Relaxed structures from a DFT study of InMe3 adsorbed on bare Co(0001)

They can include metastable forms and reference structures, such as a clean host or a free molecule. Learned potentials proposed many of the starting structures, and made any amorphous part.

A slab (C3Co64H9In, net moment 115.2 μB), relaxed in r2SCAN+rVV10 with the first 32 atoms held:
77
Lattice="9.8533 0 0 -4.9267 8.5332 0 0 0 27" pbc="T T F"
Co 0 1.422 5
Co 2.463 1.422 5
Co 4.927 1.422 5
Co 7.39 1.422 5
Co -1.232 3.555 5
Co 1.232 3.555 5
Co 3.695 3.555 5
Co 6.158 3.555 5
Co -2.463 5.689 5
Co 0 5.689 5
Co 2.463 5.689 5
Co 4.927 5.689 5
Co -3.695 7.822 5
Co -1.232 7.822 5
Co 1.232 7.822 5
Co 3.695 7.822 5
Co 1.232 0.711 7.001
Co 3.695 0.711 7.001
Co 6.158 0.711 7.001
Co 8.622 0.711 7.001
Co 0 2.844 7.001
Co 2.463 2.844 7.001
Co 4.927 2.844 7.001
Co 7.39 2.844 7.001
Co -1.232 4.978 7.001
Co 1.232 4.978 7.001
Co 3.695 4.978 7.001
Co 6.158 4.978 7.001
Co -2.463 7.111 7.001
Co 0 7.111 7.001
Co 2.463 7.111 7.001
Co 4.927 7.111 7.001
Co 2.414 1.447 9.055
Co 4.881 1.446 9.059
Co 7.351 1.443 9.05
Co -0.043 1.458 9.073
Co -1.27 3.581 9.085
Co 1.188 3.585 9.094
Co 3.651 3.582 9.053
Co 6.114 3.584 9.051
Co -2.493 5.706 9.072
Co -0.039 5.708 9.093
Co 2.41 5.705 9.079
Co 4.888 5.714 9.055
Co -3.739 7.845 9.058
Co -1.278 7.843 9.054
Co 1.188 7.845 9.051
Co 3.654 7.847 9.056
Co 1.186 0.727 10.983
Co 3.653 0.73 10.983
Co 6.122 0.727 10.975
Co 8.592 0.727 10.985
Co 2.462 2.846 10.973
Co 7.315 2.843 10.963
Co 4.887 2.869 10.977
Co 3.66 4.995 10.991
Co 6.122 5.006 10.979
Co -2.509 7.127 10.982
Co 2.422 7.136 10.991
Co 4.887 7.131 10.992
Co -0.038 7.17 10.971
Co -0.034 2.873 11.054
Co -1.26 4.997 11.055
Co 1.192 4.994 11.096
C -0.105 4.257 12.685
H -0.113 3.225 13.093
H -1.006 4.755 13.099
H 0.761 4.76 13.157
In 3.439 6.308 13.325
H 4.169 3.768 14.114
H 1.384 7.99 14.089
H 7.864 0.269 14.328
H 5.532 4.876 14.332
C 4.457 4.756 14.475
C 2.401 7.862 14.46
H 4.209 4.859 15.532
H 2.386 7.589 15.517

A slab (C3Co64H9In, net moment 115.2 μB), relaxed in r2SCAN+rVV10 with the first 32 atoms held:
77
Lattice="9.8533 0 0 -4.9267 8.5332 0 0 0 27" pbc="T T F"
Co 0 1.422 5
Co 2.463 1.422 5
Co 4.927 1.422 5
Co 7.39 1.422 5
Co -1.232 3.555 5
Co 1.232 3.555 5
Co 3.695 3.555 5
Co 6.158 3.555 5
Co -2.463 5.689 5
Co 0 5.689 5
Co 2.463 5.689 5
Co 4.927 5.689 5
Co -3.695 7.822 5
Co -1.232 7.822 5
Co 1.232 7.822 5
Co 3.695 7.822 5
Co 1.232 0.711 7.001
Co 3.695 0.711 7.001
Co 6.158 0.711 7.001
Co 8.622 0.711 7.001
Co 0 2.844 7.001
Co 2.463 2.844 7.001
Co 4.927 2.844 7.001
Co 7.39 2.844 7.001
Co -1.232 4.978 7.001
Co 1.232 4.978 7.001
Co 3.695 4.978 7.001
Co 6.158 4.978 7.001
Co -2.463 7.111 7.001
Co 0 7.111 7.001
Co 2.463 7.111 7.001
Co 4.927 7.111 7.001
Co -3.734 7.843 9.049
Co 2.425 1.447 9.056
Co 4.885 1.446 9.055
Co -0.042 1.456 9.083
Co 7.352 1.456 9.074
Co -1.267 3.577 9.093
Co 1.18 3.571 9.079
Co 3.65 3.582 9.059
Co 6.126 3.575 9.068
Co -2.496 5.71 9.067
Co -0.046 5.709 9.064
Co 2.421 5.712 9.06
Co 4.887 5.709 9.053
Co -1.274 7.848 9.056
Co 1.194 7.845 9.057
Co 3.653 7.848 9.058
Co 1.207 0.73 10.984
Co 3.659 0.733 10.978
Co 6.123 0.737 10.974
Co 8.582 0.699 11
Co 2.427 2.859 10.982
Co 4.892 2.864 10.978
Co 7.346 2.865 11.047
Co -1.269 5.012 11.038
Co 1.22 5.009 10.971
Co 3.663 4.997 10.991
Co 6.093 5.016 10.968
Co -2.505 7.134 10.979
Co -0.035 7.136 10.972
Co 2.43 7.132 10.995
Co 4.897 7.131 10.983
Co -0.026 2.858 11.097
C -1.301 3.648 12.677
H 7.672 3.128 13.102
H -1.343 4.686 13.067
H -0.412 3.193 13.155
In 0.012 0.134 13.326
H 7.203 0.788 13.872
H 2.568 0.599 14.21
H -2.679 7.393 14.256
C 8.039 0.452 14.485
C -3.092 8.375 14.49
H 2.856 8.024 14.934
H 8.242 1.175 15.277
H -3.313 8.442 15.556

A slab (C3Co64H9In, net moment 115.4 μB), relaxed in r2SCAN+rVV10 with the first 32 atoms held:
77
Lattice="9.8533 0 0 -4.9267 8.5332 0 0 0 27" pbc="T T F"
Co 0 1.422 5
Co 2.463 1.422 5
Co 4.927 1.422 5
Co 7.39 1.422 5
Co -1.232 3.555 5
Co 1.232 3.555 5
Co 3.695 3.555 5
Co 6.158 3.555 5
Co -2.463 5.689 5
Co 0 5.689 5
Co 2.463 5.689 5
Co 4.927 5.689 5
Co -3.695 7.822 5
Co -1.232 7.822 5
Co 1.232 7.822 5
Co 3.695 7.822 5
Co 1.232 0.711 7.001
Co 3.695 0.711 7.001
Co 6.158 0.711 7.001
Co 8.622 0.711 7.001
Co 0 2.844 7.001
Co 2.463 2.844 7.001
Co 4.927 2.844 7.001
Co 7.39 2.844 7.001
Co -1.232 4.978 7.001
Co 1.232 4.978 7.001
Co 3.695 4.978 7.001
Co 6.158 4.978 7.001
Co -2.463 7.111 7.001
Co 0 7.111 7.001
Co 2.463 7.111 7.001
Co 4.927 7.111 7.001
Co -0.041 5.71 9.046
Co -0.035 1.442 9.065
Co 2.424 1.444 9.079
Co 4.882 1.44 9.069
Co 7.347 1.447 9.051
Co -1.268 3.582 9.056
Co 1.201 3.567 9.061
Co 3.649 3.584 9.084
Co 6.118 3.585 9.059
Co -2.506 5.705 9.068
Co 2.44 5.709 9.07
Co 4.892 5.708 9.084
Co -3.745 7.847 9.078
Co 1.199 7.844 9.05
Co 3.663 7.836 9.076
Co -1.278 7.856 9.056
Co 1.183 0.728 11.04
Co 6.13 0.718 10.995
Co 8.586 0.723 10.971
Co 4.919 2.847 10.951
Co -0.056 2.883 10.968
Co 2.426 2.877 11.046
Co 7.364 2.859 10.968
Co -1.24 5.012 11.01
Co 1.205 4.974 10.971
Co 6.138 4.993 11.04
Co -2.472 7.121 10.953
Co -0.055 7.15 10.971
Co 2.402 7.146 11.001
Co 4.887 7.137 11.05
Co 3.665 0.729 11.054
Co 3.649 4.997 11.07
C 2.416 1.448 12.666
C 4.957 5.699 12.679
H 1.515 0.938 13.068
H 3.287 0.936 13.117
H 2.399 2.468 13.097
H 4.107 5.167 13.145
H 5.873 5.214 13.075
In 0.927 6.329 13.146
H 4.946 6.725 13.1
C 1.067 6.263 15.293
H 1.102 5.225 15.623
H 1.972 6.777 15.612
H 0.199 6.753 15.732

A slab (C3Co64H9In, net moment 115.3 μB), relaxed in r2SCAN+rVV10 with the first 32 atoms held:
77
Lattice="9.8533 0 0 -4.9267 8.5332 0 0 0 27" pbc="T T F"
Co 0 1.422 5
Co 2.463 1.422 5
Co 4.927 1.422 5
Co 7.39 1.422 5
Co -1.232 3.555 5
Co 1.232 3.555 5
Co 3.695 3.555 5
Co 6.158 3.555 5
Co -2.463 5.689 5
Co 0 5.689 5
Co 2.463 5.689 5
Co 4.927 5.689 5
Co -3.695 7.822 5
Co -1.232 7.822 5
Co 1.232 7.822 5
Co 3.695 7.822 5
Co 1.232 0.711 7.001
Co 3.695 0.711 7.001
Co 6.158 0.711 7.001
Co 8.622 0.711 7.001
Co 0 2.844 7.001
Co 2.463 2.844 7.001
Co 4.927 2.844 7.001
Co 7.39 2.844 7.001
Co -1.232 4.978 7.001
Co 1.232 4.978 7.001
Co 3.695 4.978 7.001
Co 6.158 4.978 7.001
Co -2.463 7.111 7.001
Co 0 7.111 7.001
Co 2.463 7.111 7.001
Co 4.927 7.111 7.001
Co 1.196 3.58 9.041
Co -0.042 1.44 9.056
Co 2.416 1.442 9.064
Co 4.881 1.443 9.058
Co 7.344 1.446 9.057
Co -1.28 3.583 9.059
Co 3.656 3.588 9.069
Co 6.114 3.577 9.059
Co -2.508 5.718 9.057
Co -0.047 5.715 9.05
Co 2.426 5.715 9.08
Co 4.885 5.715 9.089
Co -3.749 7.842 9.083
Co -1.276 7.849 9.057
Co 1.201 7.84 9.069
Co 3.654 7.843 9.091
Co 1.185 0.732 11.015
Co 3.651 0.733 10.986
Co 6.125 0.731 10.977
Co 8.579 0.77 10.997
Co -0.02 2.873 10.97
Co 2.431 2.868 10.973
Co 4.895 2.865 10.983
Co 7.358 2.862 11.002
Co -1.272 4.997 10.992
Co 1.163 4.981 10.955
Co 3.661 4.998 11.05
Co 6.159 4.975 10.977
Co -2.51 7.139 10.982
Co -0.034 7.134 10.97
Co 2.434 7.127 11.05
Co 4.88 7.125 11.065
C 3.638 6.397 12.661
H 3.628 5.368 13.077
H 2.748 6.903 13.089
H 4.518 6.898 13.111
In -0.83 2.115 13.332
H 6.924 0.47 14.103
H 0.304 4.512 14.075
H 1.534 3.236 14.167
C 0.499 3.489 14.401
C 7.798 0.857 14.625
H 8.398 0.027 15.001
H 7.479 1.472 15.469
H 0.328 3.4 15.475

A slab (C3Co64H9In, net moment 115.2 μB), relaxed in r2SCAN+rVV10 with the first 32 atoms held:
77
Lattice="9.8533 0 0 -4.9267 8.5332 0 0 0 27" pbc="T T F"
Co 0 1.422 5
Co 2.463 1.422 5
Co 4.927 1.422 5
Co 7.39 1.422 5
Co -1.232 3.555 5
Co 1.232 3.555 5
Co 3.695 3.555 5
Co 6.158 3.555 5
Co -2.463 5.689 5
Co 0 5.689 5
Co 2.463 5.689 5
Co 4.927 5.689 5
Co -3.695 7.822 5
Co -1.232 7.822 5
Co 1.232 7.822 5
Co 3.695 7.822 5
Co 1.232 0.711 7.001
Co 3.695 0.711 7.001
Co 6.158 0.711 7.001
Co 8.622 0.711 7.001
Co 0 2.844 7.001
Co 2.463 2.844 7.001
Co 4.927 2.844 7.001
Co 7.39 2.844 7.001
Co -1.232 4.978 7.001
Co 1.232 4.978 7.001
Co 3.695 4.978 7.001
Co 6.158 4.978 7.001
Co -2.463 7.111 7.001
Co 0 7.111 7.001
Co 2.463 7.111 7.001
Co 4.927 7.111 7.001
Co -0.039 1.443 9.056
Co 2.422 1.449 9.055
Co 4.883 1.446 9.058
Co 7.348 1.448 9.058
Co -1.271 3.579 9.058
Co 1.192 3.59 9.076
Co 3.656 3.588 9.071
Co 6.117 3.579 9.06
Co -2.508 5.715 9.055
Co -0.031 5.707 9.074
Co 2.42 5.71 9.096
Co 4.88 5.704 9.073
Co -3.739 7.844 9.053
Co -1.271 7.844 9.055
Co 1.197 7.842 9.069
Co 3.644 7.843 9.07
Co 1.19 0.734 10.976
Co 3.665 0.734 10.982
Co 6.129 0.737 10.979
Co 8.582 0.735 10.982
Co 2.429 2.838 10.973
Co -0.035 2.855 10.993
Co 4.899 2.866 10.981
Co 7.352 2.862 10.997
Co -1.276 5.002 10.986
Co 6.125 4.992 10.982
Co -2.5 7.124 10.977
Co -0.059 7.142 10.973
Co 4.915 7.145 10.969
Co 1.178 4.988 11.081
Co 3.666 4.991 11.056
Co 2.424 7.14 11.05
C 2.484 5.738 12.677
H 1.616 5.233 13.142
H 3.382 5.239 13.097
H 2.49 6.767 13.091
In -1.054 3.71 13.332
H 0.956 1.968 14.081
H -1.607 6.268 14.182
H 6.771 5.295 14.259
H -0.621 1.218 14.364
C -0.048 2.14 14.471
C -2.014 5.301 14.478
H 0 2.428 15.522
H -1.85 5.135 15.544

A slab (C3Co64H9In, net moment 115.3 μB), relaxed in r2SCAN+rVV10 with the first 32 atoms held:
77
Lattice="9.8533 0 0 -4.9267 8.5332 0 0 0 27" pbc="T T F"
Co 0 1.422 5
Co 2.463 1.422 5
Co 4.927 1.422 5
Co 7.39 1.422 5
Co -1.232 3.555 5
Co 1.232 3.555 5
Co 3.695 3.555 5
Co 6.158 3.555 5
Co -2.463 5.689 5
Co 0 5.689 5
Co 2.463 5.689 5
Co 4.927 5.689 5
Co -3.695 7.822 5
Co -1.232 7.822 5
Co 1.232 7.822 5
Co 3.695 7.822 5
Co 1.232 0.711 7.001
Co 3.695 0.711 7.001
Co 6.158 0.711 7.001
Co 8.622 0.711 7.001
Co 0 2.844 7.001
Co 2.463 2.844 7.001
Co 4.927 2.844 7.001
Co 7.39 2.844 7.001
Co -1.232 4.978 7.001
Co 1.232 4.978 7.001
Co 3.695 4.978 7.001
Co 6.158 4.978 7.001
Co -2.463 7.111 7.001
Co 0 7.111 7.001
Co 2.463 7.111 7.001
Co 4.927 7.111 7.001
Co -0.039 1.445 9.096
Co 2.41 1.441 9.077
Co 4.885 1.448 9.054
Co 7.353 1.439 9.071
Co -1.265 3.579 9.071
Co 1.181 3.575 9.07
Co 3.649 3.578 9.055
Co 6.118 3.579 9.052
Co -2.506 5.712 9.054
Co -0.041 5.715 9.059
Co 2.422 5.713 9.058
Co 4.884 5.717 9.055
Co -1.276 7.847 9.059
Co 1.188 7.845 9.059
Co -3.738 7.859 9.078
Co 3.653 7.855 9.07
Co 3.667 0.735 10.988
Co 6.12 0.724 10.981
Co 2.451 2.877 10.975
Co 4.891 2.857 10.975
Co 7.33 2.879 10.967
Co -1.262 5.004 10.981
Co 1.19 5.003 10.982
Co 3.653 5.002 10.981
Co 6.129 5.002 10.975
Co -2.498 7.123 10.989
Co -0.031 7.129 10.999
Co 2.42 7.134 10.982
Co 4.892 7.106 10.975
Co 1.211 0.723 11.086
Co 8.578 0.726 11.05
Co -0.035 2.874 11.05
C -0.087 1.472 12.678
H 0.779 0.971 13.149
H 8.868 0.969 13.091
H -0.101 2.501 13.091
In -1.473 7.964 13.333
H 3.948 2.015 14.145
H -3.439 6.189 14.101
H 5.434 1.066 14.274
H -1.848 5.452 14.335
C 4.361 1.06 14.47
C -2.429 6.365 14.472
H 4.176 0.913 15.534
H -2.458 6.633 15.529

A slab (C3Co64H9In, net moment 115.3 μB), relaxed in r2SCAN+rVV10 with the first 32 atoms held:
77
Lattice="9.8533 0 0 -4.9267 8.5332 0 0 0 27" pbc="T T F"
Co 0 1.422 5
Co 2.463 1.422 5
Co 4.927 1.422 5
Co 7.39 1.422 5
Co -1.232 3.555 5
Co 1.232 3.555 5
Co 3.695 3.555 5
Co 6.158 3.555 5
Co -2.463 5.689 5
Co 0 5.689 5
Co 2.463 5.689 5
Co 4.927 5.689 5
Co -3.695 7.822 5
Co -1.232 7.822 5
Co 1.232 7.822 5
Co 3.695 7.822 5
Co 1.232 0.711 7.001
Co 3.695 0.711 7.001
Co 6.158 0.711 7.001
Co 8.622 0.711 7.001
Co 0 2.844 7.001
Co 2.463 2.844 7.001
Co 4.927 2.844 7.001
Co 7.39 2.844 7.001
Co -1.232 4.978 7.001
Co 1.232 4.978 7.001
Co 3.695 4.978 7.001
Co 6.158 4.978 7.001
Co -2.463 7.111 7.001
Co 0 7.111 7.001
Co 2.463 7.111 7.001
Co 4.927 7.111 7.001
Co -1.269 3.581 9.049
Co 6.113 3.582 9.048
Co -0.042 1.444 9.063
Co 2.432 1.44 9.077
Co 4.878 1.439 9.082
Co 7.347 1.442 9.058
Co 1.19 3.575 9.06
Co 3.651 3.579 9.061
Co -2.508 5.72 9.065
Co -0.04 5.722 9.067
Co 2.422 5.712 9.056
Co 4.883 5.712 9.056
Co -3.732 7.843 9.065
Co -1.273 7.848 9.09
Co 1.181 7.841 9.076
Co 3.651 7.851 9.06
Co 1.171 0.745 10.972
Co 6.152 0.741 11.004
Co 8.582 0.734 11.007
Co -0.037 2.868 10.993
Co 2.435 2.864 10.986
Co 4.893 2.865 10.995
Co 7.353 2.874 10.973
Co -1.266 4.964 10.963
Co 1.198 4.997 10.978
Co 3.661 4.992 10.982
Co 6.121 4.99 10.977
Co -2.514 7.123 11.035
Co 2.423 7.128 10.974
Co 4.883 7.131 10.973
Co 3.659 0.741 11.083
Co -0.032 7.124 11.051
C -1.307 7.776 12.668
H 3.591 0.242 13.141
H -2.191 7.234 13.065
H -0.421 7.263 13.093
In 6.251 2.102 13.333
H 1.72 7.927 13.927
H 6.811 4.643 14.185
H 5.063 4.374 14.291
C 6.485 0.285 14.53
C 6.041 3.936 14.496
H 5.608 0.155 15.166
H 7.359 0.452 15.163
H 6.138 3.723 15.562

A slab (C3Co64H9In, net moment 115.2 μB), relaxed in r2SCAN+rVV10 with the first 32 atoms held:
77
Lattice="9.8533 0 0 -4.9267 8.5332 0 0 0 27" pbc="T T F"
Co 0 1.422 5
Co 2.463 1.422 5
Co 4.927 1.422 5
Co 7.39 1.422 5
Co -1.232 3.555 5
Co 1.232 3.555 5
Co 3.695 3.555 5
Co 6.158 3.555 5
Co -2.463 5.689 5
Co 0 5.689 5
Co 2.463 5.689 5
Co 4.927 5.689 5
Co -3.695 7.822 5
Co -1.232 7.822 5
Co 1.232 7.822 5
Co 3.695 7.822 5
Co 1.232 0.711 7.001
Co 3.695 0.711 7.001
Co 6.158 0.711 7.001
Co 8.622 0.711 7.001
Co 0 2.844 7.001
Co 2.463 2.844 7.001
Co 4.927 2.844 7.001
Co 7.39 2.844 7.001
Co -1.232 4.978 7.001
Co 1.232 4.978 7.001
Co 3.695 4.978 7.001
Co 6.158 4.978 7.001
Co -2.463 7.111 7.001
Co 0 7.111 7.001
Co 2.463 7.111 7.001
Co 4.927 7.111 7.001
Co -0.045 5.713 9.047
Co -0.035 1.448 9.093
Co 2.418 1.446 9.1
Co 4.883 1.449 9.059
Co 7.345 1.449 9.056
Co -1.263 3.578 9.072
Co 1.189 3.577 9.081
Co 3.641 3.573 9.069
Co 6.114 3.583 9.054
Co -2.508 5.712 9.053
Co 2.423 5.715 9.052
Co 4.884 5.716 9.058
Co 1.193 7.849 9.06
Co 3.656 7.848 9.054
Co -3.739 7.864 9.079
Co -1.28 7.852 9.052
Co 3.7 0.713 11
Co 6.122 0.726 10.992
Co 8.555 0.711 10.973
Co -0.035 2.866 11.049
Co 4.884 2.865 10.97
Co 7.354 2.867 10.977
Co -1.268 5.004 10.98
Co 1.192 5.045 10.964
Co 3.66 4.994 10.976
Co 6.124 5.003 10.977
Co -2.504 7.129 10.984
Co -0.031 7.125 10.984
Co 2.427 7.131 10.987
Co 4.901 7.136 10.988
Co 1.203 0.74 11.094
Co 2.417 2.864 11.051
C 1.154 2.215 12.673
H 1.12 1.211 13.142
H 2.041 2.723 13.101
H 0.269 2.757 13.072
In -1.306 7.828 13.334
H 4.241 1.968 13.872
H -1.255 5.209 14.148
H -2.896 5.843 14.338
C 4.11 1.083 14.493
C -1.84 6.062 14.497
H 5.049 0.872 15.01
H 3.328 1.255 15.234
H -1.651 6.236 15.557

A slab (C3Co64H9In, net moment 103.2 μB), relaxed in rev-vdW-DF2 with the first 32 atoms held:
77
Lattice="9.8918 0 0 -4.9459 8.5665 0 0 0 27.1053" pbc="T T F"
Co 0 1.428 5.019
Co 2.473 1.428 5.019
Co 4.946 1.428 5.019
Co 7.419 1.428 5.019
Co -1.237 3.569 5.019
Co 1.237 3.569 5.019
Co 3.709 3.569 5.019
Co 6.182 3.569 5.019
Co -2.473 5.711 5.019
Co 0 5.711 5.019
Co 2.473 5.711 5.019
Co 4.946 5.711 5.019
Co -3.709 7.853 5.019
Co -1.237 7.853 5.019
Co 1.237 7.853 5.019
Co 3.709 7.853 5.019
Co 1.237 0.714 7.028
Co 3.709 0.714 7.028
Co 6.182 0.714 7.028
Co 8.656 0.714 7.028
Co 0 2.855 7.028
Co 2.473 2.855 7.028
Co 4.946 2.855 7.028
Co 7.419 2.855 7.028
Co -1.237 4.997 7.028
Co 1.237 4.997 7.028
Co 3.709 4.997 7.028
Co 6.182 4.997 7.028
Co -2.473 7.139 7.028
Co 0 7.139 7.028
Co 2.473 7.139 7.028
Co 4.946 7.139 7.028
Co 1.248 7.853 9.048
Co 0.007 1.422 9.07
Co 2.477 1.425 9.083
Co 4.947 1.42 9.068
Co 7.424 1.426 9.066
Co -1.232 3.569 9.064
Co 1.245 3.559 9.061
Co 3.705 3.572 9.079
Co 6.19 3.572 9.065
Co -2.47 5.701 9.068
Co 0.003 5.706 9.052
Co 2.488 5.707 9.064
Co 4.953 5.707 9.083
Co 3.719 7.844 9.076
Co -3.716 7.854 9.078
Co -1.236 7.859 9.051
Co 6.19 0.704 11.015
Co 8.655 0.706 11.002
Co 4.972 2.84 10.974
Co -0.021 2.869 10.995
Co 7.428 2.853 11.002
Co -1.21 5.005 11.028
Co 1.246 4.969 10.983
Co -2.446 7.126 10.973
Co -0.019 7.161 10.972
Co 2.447 7.151 11.01
Co 1.231 0.714 11.057
Co 3.712 0.712 11.061
Co 2.47 2.861 11.056
Co 3.709 5 11.069
Co 6.197 4.991 11.055
Co 4.941 7.136 11.059
C 2.463 1.437 12.658
C 5 5.7 12.663
H 1.563 0.918 13.075
H 3.352 0.92 13.096
H 2.453 2.465 13.096
H 4.137 5.165 13.125
H 5.921 5.199 13.062
H 4.997 6.731 13.095
In 0.912 6.356 13.168
C 1.072 6.244 15.33
H 2.128 6.329 15.614
H 0.671 5.282 15.671
H 0.502 7.065 15.782

A slab (C3Co64H9In, net moment 105.6 μB), relaxed in vdW-DF2 with the first 32 atoms held:
77
Lattice="10.2031 0 0 -5.1016 8.8362 0 0 0 27.9585" pbc="T T F"
Co 0 1.472 5.178
Co 2.55 1.472 5.178
Co 5.102 1.472 5.178
Co 7.652 1.472 5.178
Co -1.276 3.681 5.178
Co 1.276 3.681 5.178
Co 3.826 3.681 5.178
Co 6.377 3.681 5.178
Co -2.55 5.891 5.178
Co 0 5.891 5.178
Co 2.55 5.891 5.178
Co 5.102 5.891 5.178
Co -3.826 8.1 5.178
Co -1.276 8.1 5.178
Co 1.276 8.1 5.178
Co 3.826 8.1 5.178
Co 1.276 0.736 7.249
Co 3.826 0.736 7.249
Co 6.377 0.736 7.249
Co 8.928 0.736 7.249
Co 0 2.945 7.249
Co 2.55 2.945 7.249
Co 5.102 2.945 7.249
Co 7.652 2.945 7.249
Co -1.276 5.155 7.249
Co 1.276 5.155 7.249
Co 3.826 5.155 7.249
Co 6.377 5.155 7.249
Co -2.55 7.363 7.249
Co 0 7.363 7.249
Co 2.55 7.363 7.249
Co 5.102 7.363 7.249
Co 7.659 1.47 9.35
Co -1.268 3.679 9.346
Co 0.007 5.887 9.345
Co -1.268 8.105 9.346
Co 1.288 8.095 9.339
Co 0.012 1.464 9.361
Co 2.557 1.467 9.37
Co 5.102 1.461 9.357
Co 1.289 3.671 9.357
Co 3.822 3.684 9.373
Co 6.387 3.687 9.355
Co -2.549 5.877 9.358
Co 2.57 5.884 9.361
Co 5.113 5.885 9.37
Co -3.832 8.102 9.373
Co 3.84 8.087 9.37
Co 8.932 0.725 11.343
Co 5.139 2.924 11.311
Co 7.663 2.942 11.342
Co -0.028 2.961 11.334
Co 1.29 5.122 11.348
Co -2.515 7.346 11.31
Co -0.019 7.386 11.346
Co 1.274 0.737 11.408
Co 3.825 0.737 11.413
Co 6.387 0.728 11.352
Co 2.55 2.945 11.412
Co -1.252 5.158 11.362
Co 3.83 5.152 11.413
Co 6.384 5.154 11.414
Co 2.524 7.381 11.361
Co 5.103 7.357 11.412
C 2.546 1.487 13.172
C 5.193 5.874 13.182
H 1.658 0.973 13.571
H 3.426 0.976 13.586
H 2.538 2.503 13.591
H 4.33 5.341 13.604
H 6.095 5.387 13.584
In 0.977 6.571 13.605
H 5.174 6.896 13.588
C 1.188 6.424 15.826
H 2.25 6.394 16.067
H 0.699 5.511 16.162
H 0.723 7.294 16.286
